Relaxed point defects in InP (F-43m)

Each is one defect in a periodic cell, named by the atoms that it adds and removes. Nearby atoms may have rearranged, and its site needn't be the most stable one. Unless it was free, the lattice is the bulk crystal's, which may come from another functional.

One interstitial C atom (CIn27P27, charge -2), loosely relaxed in r2SCAN:
55
Lattice="-8.8602 0 8.8602 0 8.8602 8.8602 -8.8602 8.8602 0" pbc="T T T"
In -8.977 8.828 0.243
In -5.943 2.924 3.039
In -8.977 11.561 2.961
In -8.886 5.812 3.102
P -7.428 7.583 4.242
P -4.402 4.468 4.374
P -10.411 10.213 4.537
In -5.785 6.238 5.58
In -2.922 2.994 5.865
In -5.938 11.803 5.88
In -11.711 5.803 6.027
In -8.892 8.745 6.004
In -14.74 8.809 6.006
In -8.589 2.776 6.415
P -7.087 4.769 7.03
P -13.127 10.295 7.341
P -4.403 7.431 7.353
P -7.389 10.297 7.403
P -10.31 13.293 7.385
P -10.184 7.176 7.57
In -5.47 3.343 8.482
In -2.906 5.969 8.831
In -11.707 8.789 8.868
In -5.934 8.798 8.884
In -3.028 11.738 8.926
In -8.845 11.803 8.885
In -5.937 14.779 8.875
In -8.582 5.445 8.991
P -7.693 2.679 9.128
P -13.396 7.508 10.313
P -10.428 4.351 10.411
P -7.36 7.27 10.378
C -16.729 10.269 10.385
P -10.28 10.306 10.382
P -4.492 10.253 10.428
P -13.112 13.336 10.379
P -7.388 13.272 10.393
P -10.405 16.134 10.489
In -15.092 9.206 11.459
In -11.876 5.958 11.718
In -14.738 14.673 11.85
In -8.811 8.812 11.86
In -11.702 11.83 11.912
In -11.912 17.615 11.929
P -13.392 10.351 13.158
P -16.33 13.197 13.238
P -10.384 7.377 13.27
P -7.362 10.276 13.413
P -13.293 16.087 13.438
P -10.176 13.114 13.531
In -8.857 5.922 14.738
In -11.878 8.923 14.692
P -10.467 10.206 16.323
P -13.342 13.234 16.294
P -16.327 16.271 16.327

One interstitial C atom (CIn27P27, charge -1, atomic moments summing to 0.5 μB), loosely relaxed in r2SCAN:
55
Lattice="-8.8602 0 8.8602 0 8.8602 8.8602 -8.8602 8.8602 0" pbc="T T T"
In -2.92 2.922 0.044
In -5.9 5.909 0.021
In -8.905 8.827 0.248
In -5.896 2.938 2.983
In -8.869 5.856 3.029
In -8.952 11.546 3.06
P -7.422 7.492 4.341
P -4.409 4.461 4.4
P -10.439 10.21 4.559
In -5.85 6.105 5.719
In -2.924 3.008 5.884
In -5.911 11.799 5.904
In -8.76 2.921 6.04
In -11.794 5.851 5.972
In -14.777 8.826 5.972
In -8.884 8.778 5.994
P -7.215 4.61 7.17
P -13.133 10.267 7.305
P -4.399 7.422 7.356
P -7.382 10.305 7.405
P -10.307 13.298 7.391
P -10.272 7.24 7.491
In -5.518 3.176 8.538
In -2.918 5.954 8.831
In -8.732 5.686 8.918
In -11.745 8.805 8.882
In -5.898 8.833 8.879
In -8.843 11.808 8.876
P -7.7 2.547 9.358
P -13.356 7.467 10.344
P -13.17 13.326 10.338
P -10.32 4.357 10.431
P -7.357 7.319 10.353
P -10.295 10.31 10.358
P -4.428 10.294 10.38
P -7.377 13.277 10.371
P -10.403 16.166 10.447
C -16.654 10.158 10.588
In -15.018 9.074 11.605
In -11.831 5.937 11.758
In -8.824 8.823 11.833
In -11.77 11.804 11.838
In -14.785 14.662 11.816
In -11.905 17.636 11.901
P -13.352 10.336 13.209
P -10.347 7.383 13.288
P -7.354 10.3 13.329
P -16.307 13.197 13.275
P -10.295 13.213 13.382
P -13.348 16.123 13.369
In -11.815 8.923 14.734
In -8.841 5.926 14.764
P -10.313 10.275 16.297
P -13.303 13.234 16.295
P -16.288 16.268 16.341

One interstitial C atom (CIn27P27, charge +1, atomic moments summing to 0.5 μB), relaxed in r2SCAN:
55
Lattice="-8.8602 0 8.8602 0 8.8602 8.8602 -8.8602 8.8602 0" pbc="T T T"
In -2.852 2.849 0.106
In -5.903 2.984 2.926
In -2.99 5.9 2.926
In -8.849 5.904 2.967
In -5.905 8.856 2.965
P -4.435 4.427 4.43
P -7.382 7.38 4.439
P -10.33 10.331 4.449
In -5.874 0.288 5.946
In -8.893 2.986 5.911
In -2.964 2.961 5.892
In -5.909 5.909 5.906
In -0.289 5.873 5.949
In -8.855 8.858 5.915
In -2.984 8.883 5.915
P -7.389 4.43 7.379
P -10.353 7.385 7.37
P -4.432 7.376 7.384
P -7.382 10.344 7.375
P -13.213 10.387 7.466
P -10.39 13.209 7.46
In -8.893 5.899 8.828
In -5.898 8.882 8.835
In -5.929 2.963 8.851
In -2.959 5.919 8.856
In -11.777 8.838 8.903
In -8.835 11.778 8.898
P -13.31 7.385 10.325
P -7.407 7.393 10.272
P -16.228 10.334 10.35
P -13.217 13.209 10.284
P -7.386 13.305 10.324
P -10.298 4.432 10.382
P -10.297 10.296 10.383
P -4.434 10.288 10.384
P -10.33 16.221 10.35
In -5.864 5.871 11.531
In -11.781 11.78 11.842
In -8.818 8.814 11.854
In -17.663 11.861 11.878
In -11.834 17.67 11.868
P -10.404 7.398 13.266
P -13.306 10.345 13.293
P -7.412 10.4 13.266
P -10.354 13.307 13.29
P -15.965 13.673 13.573
P -13.686 15.97 13.556
C -15.222 15.223 14.317
In -14.695 11.822 14.846
In -11.826 14.705 14.835
P -15.985 15.97 15.851
P -10.295 10.289 16.241
P -13.178 13.182 16.36
In -14.704 14.705 17.712
In -17.681 17.678 17.713

One interstitial C atom (CIn27P27, charge +3, atomic moments summing to 0.5 μB), loosely relaxed in r2SCAN:
55
Lattice="-8.8602 0 8.8602 0 8.8602 8.8602 -8.8602 8.8602 0" pbc="T T T"
In -5.994 6.01 0.023
In -0.089 0.078 0.098
In -2.785 2.789 0.166
In -2.905 0.051 2.923
In -0.089 2.848 2.869
In -8.806 5.899 2.925
In -5.902 8.807 2.94
In -5.904 2.973 2.965
In -2.975 5.912 2.974
P -4.418 4.415 4.424
P -7.364 7.352 4.424
P -10.328 10.323 4.474
In -8.805 2.932 5.89
In -2.963 2.968 5.908
In -5.891 5.886 5.89
In -11.479 5.956 5.934
In -8.825 8.822 5.881
In -2.943 8.805 5.896
In -5.965 11.486 5.95
In -5.996 0.041 5.995
In -0.025 6.006 5.988
P -7.356 4.4 7.362
P -4.414 7.347 7.364
P -13.26 10.304 7.361
P -10.3 13.264 7.353
P -10.264 7.453 7.465
P -7.458 10.253 7.462
In -5.891 2.924 8.809
In -8.814 5.872 8.808
In -2.916 5.896 8.807
In -5.872 8.82 8.816
In -11.815 8.899 8.902
In -8.889 11.821 8.893
P -10.315 4.481 10.343
P -13.267 7.362 10.318
P -7.465 7.458 10.254
P -4.47 10.314 10.339
P -13.252 13.252 10.257
P -7.351 13.266 10.306
P -16.199 10.342 10.354
P -10.372 10.38 10.374
P -10.359 16.2 10.365
In -5.939 5.956 11.465
In -8.898 8.9 11.812
In -11.853 11.847 11.851
P -10.314 7.364 13.264
P -13.27 10.267 13.269
P -7.359 10.309 13.259
P -10.261 13.254 13.256
P -15.784 13.578 13.583
P -13.573 15.792 13.567
C -14.354 14.366 14.34
P -13.601 13.581 15.771
P -10.344 10.334 16.194
P -16.338 16.339 16.335

One interstitial N atom (In27NP27, charge -3), loosely relaxed in r2SCAN:
55
Lattice="-8.8602 0 8.8602 0 8.8602 8.8602 -8.8602 8.8602 0" pbc="T T T"
In -0.02 0.029 0.014
In -2.975 2.978 0.047
In -5.933 5.929 0.061
In -2.967 0.063 2.968
In -0.05 2.971 2.976
In -8.831 5.925 2.961
In -5.919 8.843 2.967
P -4.44 4.434 4.444
P -7.4 7.401 4.449
P -10.337 10.337 4.457
In -5.927 0.067 5.927
In -8.844 2.98 5.915
In -5.919 5.926 5.924
In -0.061 5.924 5.931
In -2.968 8.847 5.918
In -11.821 11.822 5.932
In -8.879 8.857 5.994
P -10.434 7.304 7.315
P -7.34 10.391 7.343
P -7.399 4.446 7.406
P -4.444 7.402 7.406
P -13.294 10.339 7.416
P -10.337 13.289 7.416
In -5.916 2.972 8.845
In -2.96 5.923 8.835
In -8.868 6.002 8.877
In -11.749 8.861 8.87
In -5.994 8.858 8.885
In -8.873 11.746 8.876
P -13.291 13.308 10.182
P -10.341 4.446 10.345
P -13.299 7.404 10.345
P -4.451 10.341 10.34
P -7.413 13.291 10.34
P -7.301 7.297 10.448
P -16.254 10.353 10.359
P -10.405 10.395 10.413
P -10.35 16.259 10.353
In -11.821 5.929 11.823
In -8.862 8.86 11.751
In -5.93 11.824 11.82
In -12.043 12.047 12.047
In -14.554 14.56 12.062
P -10.343 7.404 13.302
P -13.309 10.179 13.306
P -7.412 10.344 13.299
P -16.434 13.305 13.323
N -13.304 13.287 13.32
P -10.18 13.316 13.293
P -13.306 16.442 13.31
In -14.577 12.039 14.581
In -12.055 14.571 14.565
P -10.358 10.359 16.251
P -16.263 16.26 16.262
P -13.324 13.313 16.439

One interstitial N atom (In27NP27, charge -1), loosely relaxed in r2SCAN:
55
Lattice="-8.8602 0 8.8602 0 8.8602 8.8602 -8.8602 8.8602 0" pbc="T T T"
In -5.923 5.955 0.073
In -0.279 0.019 0.273
In -5.936 3.015 3.006
In -5.908 8.828 2.989
In -8.945 11.739 2.972
P -10.432 10.258 4.431
P -4.385 4.433 4.465
P -7.398 7.345 4.456
In -5.887 5.892 5.928
In -8.897 8.837 5.906
In -8.917 2.975 5.955
In -11.719 11.868 5.967
In -6.24 0.204 6.295
P -10.112 13.402 7.219
P -7.366 4.391 7.407
P -10.357 7.314 7.371
P -4.39 7.352 7.396
P -13.213 10.294 7.385
P -7.381 10.302 7.357
In -5.906 8.84 8.846
In -14.786 11.688 8.829
In -8.868 11.849 8.798
In -11.689 14.681 8.751
In -8.864 5.88 8.864
In -11.777 8.813 8.894
In -3.054 11.853 8.884
P -13.136 13.066 10.142
P -10.353 4.402 10.346
P -7.332 7.306 10.31
P -10.239 10.281 10.314
P -13.235 7.362 10.412
P -16.277 10.287 10.389
P -4.515 10.36 10.366
P -7.416 13.294 10.365
P -10.568 16.192 10.52
In -14.678 14.468 11.494
In -8.753 8.846 11.825
In -11.748 11.71 11.801
In -8.905 14.755 11.838
In -11.717 5.919 11.893
In -3.272 8.806 11.975
P -16.145 13.127 13.133
P -13.555 15.888 13.217
P -10.16 7.357 13.339
P -13.221 10.257 13.307
P -7.418 10.416 13.346
P -10.365 13.243 13.304
N -14.918 16.144 14.083
In -16.956 15.092 14.488
In -14.729 11.758 14.744
In -11.86 14.735 14.73
In -11.719 8.799 14.789
P -10.396 10.357 16.323
P -13.369 13.316 16.259
P -16.442 16.337 16.629

One interstitial N atom (In27NP27, charge +1, atomic moments summing to 1.1 μB), loosely relaxed in r2SCAN:
55
Lattice="-8.8602 0 8.8602 0 8.8602 8.8602 -8.8602 8.8602 0" pbc="T T T"
In -2.788 0.221 2.766
In -2.957 5.863 2.944
In -5.915 8.803 2.948
P -4.441 4.394 4.418
P -7.398 7.324 4.419
P -10.284 10.368 4.449
In -2.961 2.958 5.904
In -5.919 5.864 5.898
In -8.908 8.763 5.887
In -2.952 8.811 5.905
In -5.941 11.682 5.922
In -8.873 14.734 5.897
In -6.078 0.225 6.074
P -10.397 7.247 7.327
P -7.38 4.388 7.391
P -4.438 7.333 7.371
P -7.433 10.22 7.389
P -10.334 13.264 7.388
P -13.268 10.373 7.451
In -2.967 5.876 8.843
In -11.831 8.763 8.821
In -8.882 11.748 8.839
In -8.848 5.873 8.872
In -5.917 8.786 8.853
In -14.78 11.814 8.907
In -2.929 11.776 8.857
In -5.915 14.728 8.859
In -8.854 17.676 8.861
P -10.329 4.386 10.34
P -13.301 7.323 10.329
P -10.33 10.222 10.293
P -16.242 10.286 10.341
P -4.483 10.342 10.288
P -13.234 13.216 10.34
P -7.424 13.254 10.302
P -10.348 16.201 10.332
P -7.316 7.302 10.403
In -8.862 8.786 11.804
In -11.799 11.684 11.781
In -17.682 11.806 11.804
In -5.931 11.827 11.792
In -14.76 14.557 11.828
In -8.871 14.729 11.808
P -7.43 10.34 13.244
P -10.313 13.166 13.232
P -10.343 7.331 13.284
P -13.294 10.263 13.286
P -16.248 13.208 13.346
N -13.319 15.291 13.317
P -12.962 16.847 13.608
In -8.867 11.781 14.789
In -11.821 14.436 14.776
P -10.333 10.279 16.245
P -16.24 16.202 16.23
P -13.357 13.155 16.282

One interstitial N atom (In27NP27, charge -2, atomic moments summing to 0.7 μB), loosely relaxed in r2SCAN:
55
Lattice="-8.8602 0 8.8602 0 8.8602 8.8602 -8.8602 8.8602 0" pbc="T T T"
In -0.016 0.029 0.016
In -2.971 2.981 0.022
In -5.941 5.922 0.036
In -2.955 0.096 2.957
In -5.93 2.971 2.961
In -0.022 2.978 2.973
In -8.856 5.92 2.953
In -2.963 5.916 2.964
In -5.935 8.809 2.957
P -4.442 4.433 4.447
P -7.415 7.38 4.455
P -10.327 10.36 4.458
In -5.936 0.094 5.936
In -8.868 2.98 5.919
In -5.925 5.915 5.928
In -0.035 5.919 5.941
In -2.954 8.809 5.936
In -11.821 11.829 5.933
In -8.881 8.865 5.98
P -10.42 7.326 7.328
P -7.407 4.443 7.41
P -4.45 7.381 7.419
P -13.294 10.357 7.426
P -7.346 10.386 7.352
P -10.337 13.295 7.416
In -5.92 2.977 8.867
In -2.951 5.919 8.859
In -8.871 5.998 8.879
In -11.767 8.865 8.869
In -5.979 8.863 8.887
In -8.875 11.762 8.878
P -13.285 13.304 10.246
P -10.34 4.442 10.344
P -13.296 7.383 10.335
P -4.453 10.362 10.329
P -7.412 13.297 10.34
P -7.317 7.319 10.434
P -16.248 10.345 10.364
P -10.4 10.386 10.407
P -10.353 16.269 10.356
In -8.864 8.863 11.77
In -12.012 11.944 12.013
In -14.573 14.64 12.038
P -10.332 7.382 13.3
P -13.304 10.15 13.306
P -7.422 10.36 13.297
P -16.364 13.305 13.33
N -13.301 13.312 13.311
P -10.246 13.309 13.287
P -13.304 16.476 13.308
In -14.598 11.942 14.602
In -12.033 14.647 14.581
P -10.36 10.347 16.25
P -16.258 16.269 16.26
P -13.326 13.31 16.368

One interstitial N atom (In27NP27, atomic moments summing to 0.6 μB), loosely relaxed in r2SCAN:
55
Lattice="-8.8602 0 8.8602 0 8.8602 8.8602 -8.8602 8.8602 0" pbc="T T T"
In -2.978 2.973 0.021
In -9.009 8.853 0.162
In -2.996 0.075 3.02
In -5.923 2.987 2.957
In -2.954 5.912 2.97
In -5.921 8.846 2.965
In -8.854 11.829 2.992
P -4.436 4.429 4.444
P -7.393 7.358 4.442
P -10.326 10.356 4.467
In -2.962 2.967 5.923
In -5.914 5.899 5.926
In -8.866 8.844 5.914
In -2.954 8.85 5.933
In -5.903 11.801 5.912
In -6.214 0.148 6.13
P -7.379 4.396 7.398
P -10.331 7.331 7.373
P -4.43 7.362 7.407
P -13.287 10.295 7.367
P -7.378 10.311 7.392
P -10.326 13.282 7.388
In -11.827 8.809 8.842
In -14.786 11.733 8.841
In -8.85 5.887 8.878
In -5.9 8.85 8.879
In -8.865 11.793 8.861
In -11.816 14.737 8.867
P -13.302 7.365 10.346
P -10.321 10.265 10.31
P -13.261 13.154 10.267
P -7.39 13.288 10.318
P -10.339 4.425 10.362
P -7.352 7.342 10.357
P -16.273 10.32 10.374
P -4.452 10.355 10.353
P -10.443 16.206 10.448
In -14.76 14.6 11.706
In -8.851 8.819 11.823
In -11.797 11.735 11.798
In -8.858 14.746 11.815
P -13.094 15.945 13.124
P -10.332 7.371 13.315
P -13.291 10.308 13.303
P -7.423 10.361 13.266
P -10.27 13.171 13.257
P -16.231 13.29 13.311
N -14.383 16.097 14.117
In -8.862 11.773 14.807
In -11.685 14.591 14.775
In -17.687 14.789 14.793
P -13.299 13.288 16.248
P -10.365 10.326 16.292
P -16.421 16.268 16.426
In -14.786 14.796 17.693

One interstitial Co atom (CoIn27P27, charge +3, atomic moments summing to 3.3 μB), loosely relaxed in r2SCAN:
55
Lattice="-8.8602 0 8.8602 0 8.8602 8.8602 -8.8602 8.8602 0" pbc="T T T"
In -2.951 2.98 0.031
In -0.065 0.074 0.053
In -5.931 5.93 0.162
In -2.927 0.074 2.912
In -0.042 2.964 2.932
In -5.914 2.974 2.987
In -8.859 5.918 2.982
In -2.983 5.908 2.989
In -5.926 8.851 2.986
P -4.446 4.432 4.455
P -7.392 7.378 4.451
P -10.34 10.343 4.474
In -5.918 0.128 5.919
In -8.853 2.971 5.925
In -2.98 2.973 5.918
In -11.677 5.927 5.911
In -5.92 5.915 5.922
In -0.161 5.935 5.922
In -8.858 8.853 5.917
In -2.984 8.862 5.93
In -5.919 11.695 5.921
P -7.387 4.43 7.393
P -10.331 7.405 7.425
P -4.446 7.38 7.392
P -13.279 10.34 7.419
P -7.413 10.326 7.415
P -10.362 13.272 7.418
In -5.922 2.971 8.856
In -8.851 5.91 8.857
In -2.98 5.927 8.859
In -11.815 8.875 8.889
In -5.91 8.86 8.857
In -8.874 11.819 8.878
P -10.35 4.475 10.349
P -7.419 7.414 10.332
P -4.471 10.353 10.339
P -13.282 13.27 10.335
P -13.277 7.405 10.371
P -16.224 10.342 10.359
P -10.351 10.35 10.351
P -7.413 13.268 10.371
P -10.346 16.217 10.354
In -5.916 5.932 11.678
In -8.885 8.884 11.816
In -11.824 11.819 11.827
P -10.369 7.415 13.279
P -13.288 10.326 13.287
P -7.412 10.343 13.285
P -10.329 13.266 13.286
P -16.183 13.357 13.377
P -13.341 16.17 13.357
Co -14.786 14.807 14.77
P -10.362 10.353 16.229
P -13.373 13.365 16.186
P -16.205 16.172 16.215

One interstitial Co atom (CoIn27P27, charge +1, atomic moments summing to 1.9 μB), loosely relaxed in r2SCAN:
55
Lattice="-8.8602 0 8.8602 0 8.8602 8.8602 -8.8602 8.8602 0" pbc="T T T"
In -0.053 0.043 0.03
In -2.966 5.894 2.945
In -5.922 8.82 2.931
P -4.435 4.413 4.417
P -7.39 7.352 4.415
P -10.338 10.321 4.423
In -5.936 0.036 5.92
In -2.956 2.951 5.886
In -11.675 5.908 5.868
In -5.91 5.89 5.891
In -0.024 5.935 5.935
In -8.872 8.83 5.877
In -2.952 8.819 5.903
In -5.929 11.606 5.903
P -7.384 4.409 7.368
P -10.328 7.381 7.398
P -4.433 7.351 7.374
P -13.282 10.33 7.37
P -7.425 10.265 7.41
P -10.332 13.266 7.368
In -5.915 2.934 8.831
In -8.856 5.884 8.84
In -2.946 5.886 8.831
In -5.898 8.827 8.854
In -11.831 8.856 8.856
In -8.874 11.804 8.857
In -5.958 14.802 8.861
P -10.343 4.429 10.322
P -13.292 7.36 10.321
P -7.411 7.379 10.319
P -16.236 10.335 10.342
P -10.341 10.313 10.326
P -4.445 10.323 10.321
P -13.271 13.245 10.297
P -7.383 13.269 10.314
P -10.353 16.212 10.333
In -5.888 5.899 11.665
In -8.862 2.953 11.791
In -8.874 8.856 11.815
In -2.949 8.851 11.783
In -11.822 11.787 11.804
In -5.909 11.812 11.799
In -8.849 14.749 11.785
P -10.34 7.36 13.275
P -13.277 10.268 13.26
P -7.387 10.331 13.269
P -10.313 13.248 13.253
P -13.333 16.211 13.324
P -16.209 13.293 13.351
Co -14.354 14.281 14.339
In -8.852 11.796 14.758
P -10.364 10.337 16.219
P -13.37 13.303 16.184
P -16.29 16.291 16.266
In -11.82 11.816 17.701

One interstitial Co atom (CoIn27P27, charge -1), loosely relaxed in r2SCAN:
55
Lattice="-8.8602 0 8.8602 0 8.8602 8.8602 -8.8602 8.8602 0" pbc="T T T"
In -0.069 0.077 0.067
P -4.417 4.404 4.418
P -7.369 7.365 4.409
P -10.325 10.319 4.414
In -5.891 5.892 5.889
In -8.856 8.851 5.89
In -11.801 11.783 5.894
P -7.367 4.404 7.368
P -10.318 7.34 7.351
P -4.407 7.362 7.37
P -13.283 10.297 7.364
P -7.349 10.311 7.355
P -10.309 13.259 7.359
In -11.804 8.823 8.828
In -14.757 11.773 8.83
In -8.833 11.789 8.834
In -11.766 14.749 8.821
In -8.855 5.886 8.857
In -5.886 8.849 8.858
P -13.221 13.222 10.247
P -10.325 4.4 10.326
P -7.345 7.339 10.322
P -13.277 7.352 10.316
P -10.298 10.279 10.301
P -4.409 10.317 10.329
P -7.355 13.257 10.312
P -16.238 10.369 10.377
P -10.359 16.223 10.366
In -14.673 14.697 11.693
In -11.791 5.888 11.794
In -14.755 8.832 11.774
In -8.827 8.82 11.801
In -11.785 11.782 11.783
In -5.894 11.778 11.802
In -8.817 14.746 11.768
In -17.652 11.904 11.896
In -11.873 17.659 11.873
P -13.233 10.256 13.236
P -10.244 13.218 13.222
P -10.311 7.351 13.282
P -7.36 10.291 13.286
P -16.12 13.374 13.376
P -13.352 16.165 13.361
Co -14.234 14.299 14.248
In -14.695 11.701 14.701
In -11.684 14.695 14.674
In -11.773 8.831 14.756
In -8.828 11.768 14.756
In -17.685 14.778 14.789
In -14.79 17.668 14.796
P -13.376 13.381 16.12
P -10.376 10.372 16.239
P -16.32 16.303 16.324
In -11.904 11.908 17.65
In -14.786 14.779 17.689

One interstitial Co atom (CoIn27P27, atomic moments summing to 1 μB), loosely relaxed in r2SCAN:
55
Lattice="-8.8602 0 8.8602 0 8.8602 8.8602 -8.8602 8.8602 0" pbc="T T T"
In -0.072 0.071 0.05
In -2.961 5.902 2.947
In -5.925 8.823 2.919
P -4.437 4.414 4.421
P -7.394 7.359 4.414
P -10.339 10.334 4.418
In -5.881 11.617 5.848
In -2.962 2.941 5.895
In -5.913 5.895 5.893
In -8.883 8.838 5.884
In -2.937 8.823 5.909
In -8.869 14.789 5.942
P -7.388 4.412 7.372
P -10.347 7.35 7.365
P -4.432 7.359 7.377
P -13.295 10.316 7.373
P -7.394 10.278 7.378
P -10.336 13.265 7.372
In -5.918 2.929 8.834
In -2.94 5.889 8.83
In -11.825 8.837 8.841
In -8.856 11.797 8.84
In -8.869 5.892 8.851
In -5.906 8.835 8.864
In -5.953 14.791 8.855
P -10.351 4.424 10.327
P -7.384 7.348 10.334
P -13.297 7.361 10.32
P -10.323 10.295 10.309
P -4.443 10.337 10.318
P -13.257 13.238 10.279
P -7.385 13.266 10.319
P -10.366 16.225 10.348
P -16.25 10.361 10.365
In -5.848 5.868 11.706
In -8.833 3.019 11.846
In -8.858 8.837 11.812
In -2.984 8.843 11.815
In -11.811 11.78 11.791
In -5.916 11.802 11.807
In -8.848 14.751 11.779
P -13.252 10.237 13.236
P -10.292 13.236 13.236
P -10.333 7.359 13.286
P -7.387 10.315 13.284
P -13.351 16.219 13.347
P -16.18 13.327 13.4
Co -14.296 14.23 14.267
In -11.716 14.732 14.682
In -5.956 8.855 14.802
In -8.855 11.788 14.762
P -13.422 13.344 16.142
P -10.386 10.365 16.236
P -16.32 16.298 16.306
In -11.884 11.885 17.666

One interstitial Co atom (CoIn27P27, charge +2, atomic moments summing to 2.6 μB), loosely relaxed in r2SCAN:
55
Lattice="-8.8602 0 8.8602 0 8.8602 8.8602 -8.8602 8.8602 0" pbc="T T T"
In -0.053 0.063 0.049
In -2.97 2.981 0.018
In -5.913 5.923 0.149
In -2.93 0.062 2.925
In -5.913 2.97 2.984
In -8.859 5.916 2.983
In -2.977 5.909 2.985
In -5.927 8.864 2.983
P -7.39 7.383 4.449
P -4.445 4.433 4.453
P -10.338 10.348 4.461
In -5.918 0.129 5.92
In -8.864 2.971 5.926
In -2.973 2.968 5.914
In -11.702 5.925 5.924
In -5.92 5.914 5.921
In -0.131 5.926 5.931
In -8.86 8.862 5.912
In -2.977 8.856 5.928
In -5.924 11.708 5.921
P -7.39 4.432 7.393
P -10.328 7.411 7.419
P -4.445 7.379 7.394
P -13.278 10.344 7.417
P -7.408 10.324 7.415
P -10.359 13.268 7.414
In -5.924 2.967 8.858
In -8.86 5.91 8.857
In -2.977 5.912 8.858
In -11.814 8.873 8.889
In -5.913 8.855 8.862
In -8.869 11.817 8.88
P -10.357 4.467 10.342
P -7.417 7.404 10.333
P -4.466 10.346 10.342
P -13.285 13.268 10.333
P -13.278 7.41 10.381
P -16.236 10.347 10.358
P -10.347 10.35 10.354
P -7.407 13.274 10.372
P -10.349 16.214 10.35
In -5.91 5.925 11.697
In -8.891 2.983 11.801
In -8.882 8.873 11.818
In -11.824 11.817 11.829
P -10.362 7.404 13.288
P -13.287 10.326 13.296
P -7.416 10.348 13.287
P -10.336 13.276 13.292
P -13.341 16.187 13.346
P -16.195 13.343 13.362
Co -14.812 14.843 14.744
P -10.362 10.35 16.237
P -13.372 13.366 16.189
P -16.202 16.184 16.229

One interstitial Fe atom (FeIn27P27, charge +2, atomic moments summing to 3.6 μB), loosely relaxed in r2SCAN:
55
Lattice="-8.8602 0 8.8602 0 8.8602 8.8602 -8.8602 8.8602 0" pbc="T T T"
In -0.047 0.06 0.041
In -5.917 5.915 0.138
In -2.919 0.058 2.911
In -5.903 2.961 2.971
In -8.851 5.907 2.966
In -2.967 5.899 2.968
In -5.92 8.845 2.965
P -4.434 4.427 4.439
P -7.382 7.371 4.437
P -10.33 10.341 4.455
In -5.911 0.114 5.91
In -8.847 2.961 5.915
In -2.968 2.962 5.905
In -11.679 5.913 5.902
In -5.908 5.907 5.909
In -0.132 5.915 5.917
In -8.854 8.846 5.9
In -2.961 8.843 5.922
In -5.908 11.664 5.91
P -7.379 4.427 7.382
P -10.321 7.396 7.408
P -4.432 7.368 7.386
P -13.273 10.339 7.405
P -7.4 10.301 7.407
P -10.351 13.26 7.406
In -5.913 2.963 8.849
In -8.849 5.899 8.849
In -11.814 2.975 8.867
In -2.963 5.907 8.854
In -5.897 8.842 8.856
In -11.808 8.865 8.871
In -8.861 11.802 8.866
P -10.342 4.455 10.335
P -7.404 7.394 10.326
P -16.222 10.342 10.348
P -10.339 10.334 10.341
P -4.455 10.344 10.329
P -13.272 13.262 10.327
P -10.336 16.216 10.342
P -13.271 7.397 10.359
P -7.401 13.26 10.358
In -5.899 5.916 11.686
In -8.882 2.968 11.794
In -8.87 8.865 11.807
In -11.814 11.802 11.818
P -10.353 7.395 13.273
P -13.272 10.3 13.277
P -7.403 10.339 13.275
P -10.319 13.26 13.275
P -13.314 16.184 13.335
P -16.17 13.33 13.371
Fe -14.783 14.812 14.756
P -10.349 10.345 16.224
P -13.372 13.348 16.167
P -16.209 16.184 16.223

One interstitial Fe atom (FeIn27P27, charge +4, atomic moments summing to 3.7 μB), relaxed in r2SCAN:
55
Lattice="-8.8602 0 8.8602 0 8.8602 8.8602 -8.8602 8.8602 0" pbc="T T T"
In -2.915 2.927 0.037
In -0.052 0.063 0.053
In -5.91 5.918 0.164
In -2.9 0.063 2.901
In -0.037 2.924 2.915
In -5.902 2.97 2.969
In -8.842 5.912 2.968
In -2.971 5.9 2.974
In -5.912 8.841 2.972
P -4.432 4.414 4.438
P -7.375 7.36 4.439
P -10.328 10.327 4.47
In -5.905 0.165 5.907
In -8.844 2.971 5.909
In -2.965 2.971 5.909
In -11.649 5.917 5.9
In -5.905 5.904 5.908
In -0.16 5.919 5.912
In -8.842 8.842 5.902
In -2.97 8.841 5.914
In -5.905 11.646 5.907
P -7.376 4.416 7.38
P -10.315 7.395 7.415
P -4.434 7.361 7.38
P -13.26 10.343 7.413
P -7.402 10.3 7.408
P -10.35 13.257 7.408
In -5.906 2.971 8.846
In -8.84 5.9 8.842
In -2.967 5.913 8.845
In -5.898 8.842 8.845
In -11.799 8.877 8.874
In -8.861 11.812 8.864
P -10.336 4.454 10.339
P -7.411 7.397 10.318
P -16.203 10.326 10.345
P -10.337 10.341 10.338
P -4.463 10.328 10.331
P -13.267 13.258 10.32
P -10.334 16.198 10.339
P -13.257 7.396 10.359
P -7.402 13.255 10.356
In -5.902 5.917 11.653
In -8.873 8.88 11.799
In -11.812 11.815 11.812
P -10.354 7.398 13.26
P -13.265 10.299 13.269
P -7.409 10.344 13.263
P -10.316 13.256 13.268
P -16.165 13.345 13.371
P -13.353 16.164 13.359
Fe -14.765 14.765 14.77
P -10.342 10.327 16.207
P -13.365 13.347 16.167
P -16.175 16.165 16.182
